Computed properties of AgCaScF6 (P3)

AgCaScF6 was derived from NaCaLuF6 (P3; itself a constructed crystal) by replacing Lu by Sc, then replacing Na by Ag.

Structure relaxed by PBEsol in our DFT code. Relaxed separately: the hybrid HSE06 (our DFT code), the machine-learned potential PET-MAD-S 1.6 and r2SCAN (our DFT code).

Computing times, on virtual CPUs of a shared AMD EPYC server
Method | k-points | One run
PBEsol (our DFT code) | 6×6×8 | 24 s on 1 CPU
r2SCAN (our DFT code) | 6×6×8 | 29 s on 1 CPU
MVS (VASP) | 6×6×8 | not given
DD-RSH-CAM (our DFT code) | 3×3×5 | 64 s on 1 CPU
HSE06 (our DFT code) | 3×3×5 | 60 s on 1 CPU
PET-MAD-S 1.6 | n/a | under 1 s on 1 CPU
One run is the wall time to compute the 9-atom cell from scratch, at fixed geometry with those k-points, plus any analysis of its bands, orbitals and charges, which differs between methods. One run of DD-RSH-CAM (our DFT code) leaves out the run for its permittivity. Semilocal runs correct the energies, forces and stresses of HSE06 (our DFT code) for a coarse k-mesh, and a single run's time leaves them out.

An atom moved by 0.8 Å as the cell relaxed, so its bonds may not be those that it was built with. The relaxed crystal lies within 0.1 Å of the higher symmetry P-6. In a test of crystals so near a higher symmetry, about one in twenty had stopped over 1 meV per atom short of its minimum. The HSE06 k-mesh is coarse, which can put its gap about 0.05 eV off.

Property | PBEsol | HSE06 | PET-MAD-S 1.6 | r2SCAN
Band gap (eV) | 3.48 | 5.58 | n/a | 4.16
Formation energy (eV/atom) | −3.230 | −3.398 | −3.562 | −3.543
Volume per atom (Å³) | 11.56 | 11.92 | 11.64 | 11.68
Bulk modulus (GPa) | 103 | 96 | 106 | 107
Harmonic-mean electron mass (m_e) | 0.679 | 0.699 | n/a | 0.714
Long-wavelength refractive index | 1.77 | n/a | n/a | 1.69
Shear modulus (GPa) | 38 | 37 | 42 | 41

In PBEsol the gap is indirect; the valence edge is mainly Ag d and F p. The hybrid DD-RSH-CAM in our DFT code disagrees on the band gap, giving 8.66 eV.

At 0 K, PBEsol finds a vibration that is very soft or unstable, though local-orbital vdW-DF2 in the program SIESTA finds no imaginary vibration at the zone centre.

data_AgCaScF6
_symmetry_space_group_name_H-M 'P3'
_symmetry_Int_Tables_number 143
_cell_length_a 6.01
_cell_length_b 6.01
_cell_length_c 3.327
_cell_angle_alpha 90
_cell_angle_beta 90
_cell_angle_gamma 120
loop_
_atom_site_label
_atom_site_fract_x
_atom_site_fract_y
_atom_site_fract_z
F1 0.0599 0.6507 0.7578
F2 0.4066 0.1139 0.2578
Ag1 0 0 0.7626
Ca1 0.3333 0.6667 0.2578
Sc1 0.6667 0.3333 0.7576